Relaxed structures from a DFT study of the Frank–Shockley partial in GaN (P63mc)

They can include metastable forms and reference structures, such as a clean host or a free molecule. Learned potentials proposed many of the starting structures, and made any amorphous part.

A clean dipole's atoms and cell (178 Ga and 178 N atoms), relaxed in r2SCAN:
356
Lattice="17.5858 -19.4235 0.0865 15.3827 19.4235 -0.074 0 0 6.3672" pbc="T T T"
Ga 14.169 15.813 -0.052
N 14.269 17.788 -0.063
Ga 18.874 -7.364 0.046
N 18.819 -5.427 0.041
Ga 15.201 -4.824 0.027
N 15.113 -2.901 0.02
N 9.856 -2.532 0.016
Ga 18.608 -2.226 0.034
Ga 8.262 -1.458 0.023
Ga 29.967 -1.004 0.026
N 12.871 -0.374 0.018
Ga 14.667 0.302 0.004
N 8.786 1.5 0.02
Ga 6.757 7.253 -0.026
N 12.253 9.815 -0.036
Ga 8.597 10.14 -0.029
Ga 12.261 13.133 -0.039
N 12.304 15.12 -0.04
N 24.393 -10.19 0.062
Ga 20.719 -9.861 0.055
N 20.741 -7.9 0.058
N 26.249 -7.298 0.058
Ga 24.375 -6.848 0.077
N 24.386 -4.88 0.106
Ga 20.621 -4.707 0.06
Ga 26.139 -3.856 0.067
N 20.464 -2.797 0.064
N 26.066 -1.792 0.06
N 9.266 0.211 0.146
Ga 24.062 -1.561 0.176
Ga 22.793 0.349 1.209
N 22.37 2.187 1.446
N 27.448 1.012 1.549
Ga 25.755 2.043 1.481
Ga 20.593 2.855 1.523
N 25.883 4.104 1.505
Ga 27.742 4.46 1.537
N 20.481 4.77 1.526
Ga 22.34 5.258 1.494
Ga 16.893 5.459 1.546
N 22.31 7.177 1.517
Ga 26.023 7.298 1.529
N 16.844 7.393 1.541
Ga 20.509 7.907 1.528
N 20.481 9.844 1.533
N 15.002 9.95 1.548
Ga 22.359 10.276 1.528
Ga 16.843 10.61 1.541
N 16.881 12.572 1.538
Ga 20.571 13.058 1.533
Ga 15.041 13.206 1.543
N 15.112 15.178 1.54
Ga 16.981 15.825 1.533
Ga 15.254 18.432 1.525
N 15.989 -15.829 1.635
Ga 17.848 -15.19 1.646
N 17.934 -13.22 1.642
N 12.425 -12.979 1.618
Ga 16.093 -12.575 1.631
Ga 21.616 -12.435 1.65
N 16.13 -10.614 1.628
N 21.662 -10.457 1.648
N 10.603 -10.175 1.607
Ga 17.969 -9.977 1.637
Ga 12.479 -9.776 1.617
N 17.977 -8.027 1.637
N 12.466 -7.841 1.617
Ga 16.141 -7.398 1.626
N 6.966 -7.196 1.606
Ga 10.659 -7.079 1.611
Ga 27.087 -6.483 1.65
N 16.088 -5.466 1.621
N 10.632 -5.148 1.609
Ga 12.513 -4.783 1.613
Ga 17.897 -4.811 1.631
N 5.235 -4.39 1.605
Ga 7.11 -3.942 1.605
Ga 28.935 -3.661 1.639
N 12.509 -2.879 1.607
N 17.763 -2.886 1.625
Ga 15.938 -2.25 1.612
Ga 10.758 -2.188 1.607
N 7.249 -1.946 1.601
N 28.964 -1.667 1.625
N 1.741 -1.62 1.599
Ga 5.533 -1.039 1.597
Ga 27.047 -1.001 1.628
N 15.566 -0.341 1.593
N 20.948 -0.257 1.578
Ga 11.927 0.163 1.593
Ga 17.362 0.331 1.586
N 5.845 1.018 1.582
Ga 31.204 1.618 1.576
Ga 3.929 1.663 1.579
N 11.58 2.017 1.577
N 17.063 2.247 1.554
Ga 9.702 2.406 1.577
Ga 15.233 2.869 1.568
N 4.027 3.656 1.569
N 9.58 4.321 1.569
Ga 5.853 4.451 1.57
N 15.074 4.79 1.558
Ga 11.39 5.169 1.566
N 5.902 6.45 1.567
N 11.368 7.116 1.56
Ga 9.492 7.574 1.563
Ga 15.004 7.996 1.55
N 9.526 9.549 1.562
Ga 11.319 10.42 1.556
N 11.366 12.404 1.554
N 17.686 -18.443 1.662
Ga 23.457 -9.607 1.654
N 23.51 -7.632 1.664
Ga 21.627 -7.181 1.651
N 21.599 -5.238 1.654
N 27.102 -4.467 1.657
Ga 23.391 -4.386 1.702
Ga 21.326 -2.13 1.662
N 23.258 -2.469 1.768
N 9.267 0.209 3.024
Ga 23.284 2.723 3.032
N 8.788 1.499 3.137
N 24.848 1.708 3.067
Ga 28.398 1.658 3.14
N 19.728 2.249 3.117
Ga 17.925 2.897 3.145
N 28.589 3.676 3.131
N 23.188 4.624 3.082
N 17.781 4.82 3.137
Ga 25.096 4.868 3.099
Ga 19.615 5.415 3.119
N 25.072 6.828 3.12
N 14.103 7.32 3.144
N 19.575 7.342 3.12
Ga 23.276 7.639 3.11
Ga 17.76 8.02 3.132
N 23.227 9.581 3.119
N 12.253 9.815 3.148
N 17.748 9.964 3.132
Ga 19.606 10.525 3.126
Ga 14.076 10.569 3.141
N 14.115 12.538 3.137
N 19.63 12.482 3.126
Ga 12.261 13.133 3.144
Ga 17.82 13.199 3.129
N 12.304 15.12 3.143
N 17.897 15.172 3.125
Ga 14.169 15.813 3.132
N 14.269 17.788 3.12
N 18.795 -15.822 3.24
Ga 15.065 -15.169 3.224
Ga 20.651 -15.138 3.246
N 15.16 -13.191 3.222
N 20.717 -13.155 3.241
Ga 18.857 -12.561 3.234
Ga 13.359 -12.425 3.21
N 18.9 -10.596 3.23
N 13.365 -10.468 3.209
N 24.393 -10.19 3.246
Ga 15.227 -9.953 3.218
Ga 20.719 -9.861 3.239
Ga 9.725 -9.48 3.198
N 15.23 -8.012 3.218
N 20.741 -7.9 3.242
N 9.698 -7.54 3.201
Ga 18.874 -7.364 3.229
Ga 13.415 -7.324 3.211
N 26.249 -7.298 3.242
Ga 7.91 -6.694 3.199
N 13.376 -5.408 3.208
N 18.819 -5.427 3.225
Ga 15.201 -4.824 3.212
N 7.906 -4.729 3.199
Ga 20.621 -4.707 3.243
Ga 9.797 -4.463 3.21
Ga 4.385 -3.66 3.196
N 15.113 -2.901 3.204
N 20.464 -2.797 3.248
N 9.855 -2.534 3.196
Ga 13.31 -2.262 3.211
Ga 18.608 -2.226 3.218
N 26.067 -1.792 3.244
N 4.556 -1.653 3.191
Ga 8.262 -1.46 3.18
Ga 2.716 -0.983 3.189
Ga 29.967 -1.004 3.209
N 12.87 -0.375 3.172
N 18.242 -0.321 3.183
Ga 14.667 0.302 3.177
Ga 20.043 0.352 3.16
N 2.955 1.002 3.172
N 30.24 0.972 3.169
Ga 6.753 1.812 3.168
N 14.357 2.206 3.161
Ga 12.484 2.691 3.177
N 6.823 3.834 3.163
N 12.34 4.615 3.159
Ga 8.589 4.823 3.163
Ga 14.149 5.379 3.151
N 8.632 6.79 3.158
Ga 6.757 7.253 3.159
Ga 12.244 7.851 3.151
Ga 8.597 10.14 3.154
Ga 18.659 -17.795 3.253
Ga 24.375 -6.848 3.26
N 24.386 -4.88 3.29
Ga 26.139 -3.856 3.25
Ga 24.063 -1.561 3.36
Ga 22.795 0.349 4.393
N 22.37 2.187 4.63
N 27.448 1.012 4.732
Ga 25.755 2.043 4.665
N 17.062 2.244 4.738
Ga 20.594 2.855 4.707
N 25.883 4.104 4.688
Ga 27.742 4.461 4.721
N 15.075 4.788 4.742
N 20.482 4.77 4.709
Ga 11.383 5.162 4.75
Ga 22.34 5.258 4.678
Ga 16.893 5.459 4.73
N 11.365 7.111 4.743
N 22.31 7.177 4.701
Ga 26.023 7.298 4.712
N 16.845 7.394 4.725
Ga 9.492 7.578 4.747
Ga 20.509 7.906 4.712
Ga 15.005 7.997 4.734
N 9.526 9.552 4.746
N 20.481 9.843 4.716
N 15.002 9.95 4.732
Ga 22.358 10.275 4.712
Ga 11.319 10.421 4.74
Ga 16.843 10.61 4.724
N 11.366 12.405 4.737
N 16.881 12.572 4.721
Ga 20.573 13.06 4.716
Ga 15.041 13.206 4.727
N 15.111 15.178 4.723
Ga 16.981 15.826 4.717
Ga 15.253 18.432 4.709
N 17.686 -18.443 4.846
N 15.989 -15.829 4.818
Ga 17.848 -15.19 4.83
N 17.934 -13.22 4.825
N 12.425 -12.978 4.801
Ga 16.093 -12.575 4.815
Ga 21.616 -12.435 4.833
N 16.13 -10.614 4.811
N 21.662 -10.457 4.831
N 10.603 -10.174 4.791
Ga 17.969 -9.977 4.821
Ga 12.479 -9.778 4.8
Ga 23.457 -9.606 4.838
N 17.978 -8.027 4.82
N 12.466 -7.844 4.801
N 23.51 -7.632 4.848
Ga 16.142 -7.398 4.81
N 6.966 -7.198 4.79
Ga 21.627 -7.181 4.835
Ga 10.66 -7.085 4.794
Ga 27.087 -6.483 4.833
N 16.089 -5.467 4.804
N 10.63 -5.161 4.793
N 21.598 -5.238 4.837
Ga 12.503 -4.764 4.796
Ga 17.898 -4.811 4.815
N 27.102 -4.467 4.841
N 5.239 -4.384 4.788
Ga 7.113 -3.931 4.788
Ga 28.935 -3.661 4.822
N 12.476 -2.878 4.79
N 17.763 -2.885 4.809
Ga 15.939 -2.253 4.796
Ga 21.327 -2.13 4.845
Ga 10.748 -1.984 4.789
N 7.269 -1.919 4.785
N 28.964 -1.667 4.809
N 1.74 -1.62 4.782
Ga 5.537 -1.034 4.78
Ga 27.047 -1.001 4.812
N 15.547 -0.343 4.777
N 20.951 -0.257 4.762
Ga 11.817 0.092 4.776
Ga 17.354 0.328 4.77
N 5.849 1.02 4.765
Ga 31.204 1.618 4.759
Ga 3.93 1.664 4.762
N 11.578 1.992 4.761
Ga 9.702 2.361 4.761
Ga 15.234 2.867 4.751
N 4.027 3.656 4.752
N 9.572 4.286 4.753
Ga 5.853 4.451 4.754
N 5.901 6.45 4.75
Ga 23.391 -4.386 4.886
N 23.259 -2.469 4.952
Ga 23.284 2.723 6.216
Ga 20.043 0.352 6.341
N 24.848 1.708 6.251
Ga 28.398 1.658 6.323
N 14.358 2.206 6.344
N 19.728 2.249 6.301
Ga 12.485 2.69 6.342
Ga 17.925 2.897 6.328
N 28.589 3.676 6.315
N 6.823 3.835 6.346
N 12.34 4.614 6.34
N 23.188 4.624 6.266
Ga 8.589 4.823 6.342
N 17.781 4.82 6.321
Ga 25.096 4.868 6.283
Ga 14.149 5.379 6.333
Ga 19.615 5.415 6.303
N 8.632 6.79 6.338
N 25.072 6.828 6.303
N 14.103 7.32 6.327
N 19.575 7.342 6.304
Ga 23.276 7.639 6.293
Ga 12.244 7.851 6.333
Ga 17.76 8.02 6.316
N 23.227 9.581 6.303
N 17.748 9.964 6.316
Ga 19.606 10.525 6.308
Ga 14.076 10.569 6.324
N 14.115 12.538 6.32
N 19.63 12.482 6.308
Ga 17.82 13.199 6.312
N 17.897 15.172 6.309
Ga 18.659 -17.795 6.436
N 18.795 -15.822 6.423
Ga 15.065 -15.169 6.408
Ga 20.651 -15.138 6.429
N 15.16 -13.191 6.406
N 20.717 -13.155 6.425
Ga 18.857 -12.561 6.418
Ga 13.359 -12.425 6.394
N 18.9 -10.596 6.414
N 13.365 -10.468 6.393
Ga 15.227 -9.953 6.402
Ga 9.725 -9.48 6.383
N 15.23 -8.012 6.401
N 9.698 -7.54 6.387
Ga 13.415 -7.324 6.392
Ga 7.91 -6.694 6.381
N 13.376 -5.407 6.387
N 7.907 -4.728 6.379
Ga 9.797 -4.463 6.374
Ga 4.385 -3.66 6.38
Ga 13.31 -2.262 6.37
N 4.556 -1.653 6.372
Ga 2.716 -0.983 6.371
N 18.242 -0.321 6.363
N 2.956 1.002 6.355
N 30.24 0.972 6.352
Ga 6.753 1.812 6.357

The stacking fault alone (7 Ga and 7 N atoms), relaxed in r2SCAN:
14
Lattice="2.7571 0 1.5918 -1.8381 18.1478 0 0 0 3.1836" pbc="T T T"
N 0 0.976 1.592
Ga 0 4.21 1.592
N 0 6.162 1.592
Ga 0 9.394 1.592
N 0 11.346 1.592
Ga 0 14.578 1.592
N 0 16.531 1.592
Ga 0.919 1.618 3.184
N 0.919 3.57 3.184
Ga 0.919 6.802 3.184
N 0.919 8.754 3.184
Ga 0.919 11.986 3.184
N 0.919 13.938 3.184
Ga 0.919 17.169 3.184

A clean dipole's atoms and cell (178 Ga and 178 N atoms), relaxed in r2SCAN:
356
Lattice="17.5559 -19.4228 0.1456 15.4413 19.4228 -0.118 0 0 6.3672" pbc="T T T"
Ga 8.621 10.125 -0.061
Ga 12.288 13.13 -0.071
N 12.339 15.119 -0.076
N 17.927 15.171 -0.085
Ga 14.202 15.814 -0.086
N 14.315 17.789 -0.103
N 7.888 -4.737 0.05
Ga 4.347 -3.66 0.038
N 4.537 -1.656 0.026
Ga 2.693 -0.977 0.013
Ga 29.983 -1.001 0.041
Ga 14.723 0.32 0.019
N 24.387 -10.208 0.091
Ga 20.712 -9.864 0.088
N 15.214 -7.997 0.076
N 20.733 -7.902 0.089
N 9.68 -7.546 0.07
Ga 18.868 -7.36 0.081
Ga 13.402 -7.3 0.074
N 26.248 -7.306 0.084
Ga 24.373 -6.859 0.104
Ga 7.896 -6.719 0.052
N 13.355 -5.379 0.079
N 18.814 -5.423 0.075
N 24.39 -4.887 0.131
Ga 15.187 -4.807 0.072
Ga 20.621 -4.709 0.088
Ga 9.789 -4.461 0.059
Ga 26.145 -3.862 0.089
N 15.094 -2.884 0.066
N 20.472 -2.796 0.086
N 9.84 -2.513 0.09
Ga 13.288 -2.237 0.07
Ga 18.617 -2.224 0.062
N 26.084 -1.794 0.076
Ga 8.166 -1.698 0.061
N 12.924 -0.342 0.07
Ga 24.08 -1.567 0.196
Ga 22.827 0.348 1.223
N 22.407 2.189 1.445
Ga 9.746 2.328 1.394
Ga 25.79 2.046 1.479
N 11.691 2.149 1.529
Ga 20.632 2.857 1.523
N 4.037 3.652 1.549
N 25.922 4.11 1.502
N 9.615 4.275 1.514
Ga 5.877 4.432 1.54
Ga 27.782 4.465 1.536
N 15.11 4.808 1.538
N 20.521 4.773 1.519
Ga 11.411 5.153 1.528
Ga 22.378 5.258 1.49
Ga 16.929 5.466 1.533
N 5.921 6.435 1.542
N 11.394 7.111 1.527
N 22.349 7.179 1.511
Ga 26.067 7.299 1.526
N 16.878 7.401 1.525
Ga 9.516 7.552 1.525
Ga 20.544 7.901 1.518
Ga 15.035 8.007 1.528
N 9.551 9.537 1.529
N 20.516 9.84 1.519
N 15.032 9.959 1.523
Ga 22.392 10.261 1.518
Ga 11.343 10.413 1.525
Ga 16.871 10.611 1.521
N 11.395 12.401 1.522
N 16.911 12.573 1.516
Ga 20.592 13.034 1.518
Ga 15.067 13.205 1.516
N 15.145 15.178 1.507
Ga 17.009 15.826 1.505
Ga 15.297 18.436 1.484
N 10.591 -10.171 1.65
N 6.939 -7.205 1.639
N 5.194 -4.404 1.63
Ga 7.061 -4.02 1.649
Ga 15.942 -2.236 1.65
N 28.981 -1.666 1.642
N 1.726 -1.62 1.607
Ga 5.492 -1.01 1.615
Ga 27.064 -1.001 1.642
N 15.608 -0.324 1.619
N 20.985 -0.255 1.594
Ga 12.12 0.329 1.64
Ga 17.403 0.34 1.602
N 5.859 1.004 1.553
N 27.479 1.015 1.551
Ga 31.234 1.623 1.579
Ga 3.945 1.668 1.558
N 17.106 2.256 1.551
Ga 15.276 2.887 1.558
N 17.658 -18.441 1.71
N 15.968 -15.824 1.677
Ga 17.829 -15.185 1.687
N 17.918 -13.214 1.68
N 12.409 -12.972 1.66
Ga 16.079 -12.567 1.672
Ga 21.61 -12.441 1.684
N 16.116 -10.604 1.668
N 21.653 -10.462 1.681
Ga 17.959 -9.971 1.674
Ga 12.468 -9.768 1.66
Ga 23.454 -9.621 1.683
N 17.966 -8.02 1.672
N 12.452 -7.831 1.663
N 23.506 -7.642 1.692
Ga 16.132 -7.387 1.667
Ga 21.624 -7.186 1.682
Ga 10.649 -7.078 1.656
Ga 27.085 -6.49 1.675
N 16.078 -5.454 1.663
N 21.598 -5.242 1.682
N 10.607 -5.144 1.665
Ga 17.892 -4.805 1.665
Ga 12.483 -4.736 1.667
N 27.107 -4.471 1.679
Ga 23.395 -4.393 1.727
Ga 28.94 -3.661 1.661
N 17.764 -2.88 1.653
N 12.433 -2.819 1.671
Ga 10.667 -2.158 1.747
Ga 21.34 -2.132 1.684
N 7.207 -1.966 1.657
N 23.272 -2.475 1.788
N 10.164 -0.208 1.982
N 9.236 0.087 2.79
N 8.877 1.411 2.996
Ga 23.319 2.724 3.032
N 24.883 1.712 3.065
Ga 28.429 1.662 3.142
Ga 6.766 1.773 3.138
N 19.769 2.252 3.116
Ga 17.968 2.904 3.14
N 28.627 3.681 3.13
N 6.854 3.781 3.132
N 23.227 4.627 3.078
N 12.382 4.664 3.134
Ga 8.641 4.772 3.111
N 17.82 4.828 3.125
Ga 25.136 4.87 3.096
Ga 14.187 5.402 3.131
Ga 19.652 5.417 3.111
N 8.66 6.759 3.119
N 25.113 6.833 3.117
Ga 6.788 7.232 3.127
N 14.137 7.34 3.121
N 19.61 7.345 3.11
Ga 23.317 7.637 3.103
Ga 12.266 7.847 3.119
Ga 17.792 8.021 3.116
N 23.269 9.583 3.111
N 12.28 9.816 3.117
N 17.778 9.966 3.113
Ga 8.622 10.127 3.12
Ga 19.635 10.514 3.111
Ga 14.1 10.57 3.115
N 14.144 12.54 3.109
N 19.657 12.472 3.111
Ga 12.288 13.13 3.112
Ga 17.845 13.196 3.107
N 12.339 15.119 3.107
N 17.927 15.17 3.098
Ga 14.202 15.814 3.098
N 14.315 17.789 3.08
Ga 9.711 -9.483 3.24
N 9.684 -7.538 3.25
Ga 7.885 -6.735 3.236
N 7.868 -4.767 3.238
Ga 4.347 -3.661 3.22
N 15.099 -2.886 3.239
Ga 18.616 -2.224 3.246
N 4.538 -1.657 3.21
Ga 2.694 -0.976 3.196
Ga 29.983 -1.001 3.225
N 12.933 -0.34 3.217
N 18.281 -0.316 3.2
Ga 14.728 0.327 3.21
Ga 20.08 0.353 3.174
N 2.961 1.001 3.158
N 30.27 0.975 3.173
N 14.407 2.23 3.153
Ga 12.53 2.757 3.165
Ga 18.633 -17.789 3.298
N 18.773 -15.82 3.281
Ga 15.046 -15.162 3.267
Ga 20.633 -15.137 3.282
N 15.144 -13.184 3.263
N 20.7 -13.156 3.275
Ga 18.845 -12.558 3.271
Ga 13.345 -12.417 3.252
N 18.888 -10.592 3.267
N 13.352 -10.459 3.251
N 24.39 -10.204 3.275
Ga 15.214 -9.94 3.259
Ga 20.712 -9.864 3.272
N 15.214 -7.997 3.258
N 20.733 -7.902 3.273
Ga 18.868 -7.36 3.265
Ga 13.401 -7.302 3.255
N 26.248 -7.305 3.267
Ga 24.373 -6.859 3.287
N 13.354 -5.381 3.254
N 18.814 -5.422 3.259
N 24.39 -4.887 3.315
Ga 15.188 -4.809 3.252
Ga 20.621 -4.709 3.272
Ga 9.774 -4.516 3.289
Ga 26.145 -3.862 3.273
N 20.472 -2.796 3.271
N 9.805 -2.624 3.346
Ga 13.299 -2.236 3.263
N 26.083 -1.794 3.26
Ga 8.206 -1.639 3.259
Ga 24.08 -1.568 3.378
Ga 22.828 0.349 4.404
N 22.407 2.19 4.628
N 5.859 1.01 4.747
N 27.479 1.015 4.735
Ga 3.943 1.672 4.746
N 11.629 2.015 4.729
Ga 25.79 2.047 4.662
N 17.113 2.251 4.733
Ga 15.29 2.888 4.737
Ga 20.631 2.857 4.707
N 4.037 3.654 4.727
N 25.923 4.11 4.685
N 9.609 4.241 4.699
Ga 5.877 4.432 4.724
Ga 27.782 4.466 4.719
N 15.118 4.808 4.721
N 20.52 4.773 4.703
Ga 11.394 5.169 4.713
Ga 22.378 5.258 4.673
Ga 16.933 5.469 4.717
N 5.921 6.435 4.713
N 11.386 7.121 4.712
N 22.349 7.179 4.694
Ga 26.067 7.3 4.709
N 16.879 7.403 4.709
Ga 9.51 7.562 4.71
Ga 20.544 7.901 4.701
Ga 15.036 8.008 4.711
N 9.549 9.543 4.712
N 20.515 9.839 4.703
N 15.032 9.96 4.707
Ga 22.392 10.26 4.706
Ga 11.343 10.413 4.709
Ga 16.871 10.611 4.705
N 11.395 12.401 4.706
N 16.911 12.573 4.7
Ga 20.593 13.034 4.703
Ga 15.067 13.205 4.699
N 15.145 15.178 4.691
Ga 17.01 15.826 4.689
Ga 15.297 18.436 4.668
N 12.409 -12.971 4.843
N 10.591 -10.168 4.833
Ga 12.471 -9.77 4.844
N 12.459 -7.835 4.848
N 6.938 -7.207 4.832
Ga 10.654 -7.097 4.849
N 16.074 -5.452 4.847
Ga 17.891 -4.806 4.849
Ga 12.489 -4.734 4.849
N 5.193 -4.401 4.815
Ga 7.058 -4.018 4.822
Ga 28.94 -3.661 4.845
N 17.76 -2.88 4.838
N 12.456 -2.848 4.849
Ga 15.934 -2.246 4.835
N 7.2 -1.94 4.835
N 28.981 -1.666 4.826
N 1.726 -1.62 4.791
Ga 5.483 -0.999 4.801
Ga 27.064 -1.001 4.826
N 15.597 -0.334 4.802
N 20.987 -0.255 4.778
Ga 11.886 0.119 4.823
Ga 17.399 0.334 4.786
Ga 31.234 1.623 4.763
Ga 9.711 2.275 4.797
N 17.658 -18.441 4.894
N 15.968 -15.824 4.862
Ga 17.829 -15.185 4.871
N 17.918 -13.214 4.864
Ga 16.079 -12.567 4.856
Ga 21.61 -12.442 4.865
N 16.116 -10.604 4.852
N 21.653 -10.462 4.864
Ga 17.958 -9.97 4.858
Ga 23.455 -9.621 4.867
N 17.965 -8.02 4.856
N 23.506 -7.642 4.876
Ga 16.13 -7.386 4.851
Ga 21.625 -7.186 4.866
Ga 27.085 -6.491 4.859
N 10.623 -5.178 4.864
N 21.599 -5.242 4.866
N 27.107 -4.471 4.863
Ga 23.395 -4.392 4.911
Ga 21.341 -2.131 4.868
Ga 10.744 -1.907 4.865
N 23.272 -2.474 4.972
N 24.884 1.712 6.248
Ga 23.319 2.724 6.216
N 2.961 1 6.341
N 8.788 1.508 6.28
Ga 28.429 1.662 6.325
Ga 6.878 1.794 6.321
N 14.422 2.226 6.324
N 19.768 2.252 6.301
Ga 12.559 2.751 6.29
Ga 17.966 2.903 6.325
N 28.627 3.681 6.314
N 6.821 3.841 6.316
N 23.227 4.628 6.261
N 12.384 4.661 6.292
Ga 8.615 4.777 6.293
N 17.82 4.827 6.309
Ga 25.136 4.87 6.28
Ga 14.188 5.404 6.308
Ga 19.652 5.416 6.296
N 8.659 6.764 6.298
N 25.114 6.832 6.3
Ga 6.785 7.225 6.31
N 14.137 7.341 6.304
N 19.61 7.344 6.294
Ga 23.316 7.634 6.287
Ga 12.266 7.847 6.303
Ga 17.792 8.021 6.3
N 23.268 9.577 6.295
N 12.28 9.816 6.301
N 17.778 9.966 6.297
Ga 19.634 10.514 6.295
Ga 14.1 10.57 6.298
N 14.144 12.54 6.293
N 19.655 12.472 6.294
Ga 17.844 13.196 6.291
N 15.144 -13.184 6.447
Ga 13.345 -12.417 6.436
N 13.352 -10.459 6.437
Ga 15.214 -9.94 6.443
Ga 9.709 -9.488 6.427
N 18.281 -0.316 6.382
Ga 20.08 0.354 6.356
N 30.269 0.975 6.357
Ga 18.633 -17.789 6.482
N 18.776 -15.819 6.464
Ga 15.045 -15.162 6.451
Ga 20.639 -15.137 6.467
N 20.704 -13.155 6.459
Ga 18.846 -12.558 6.455
N 18.889 -10.592 6.45
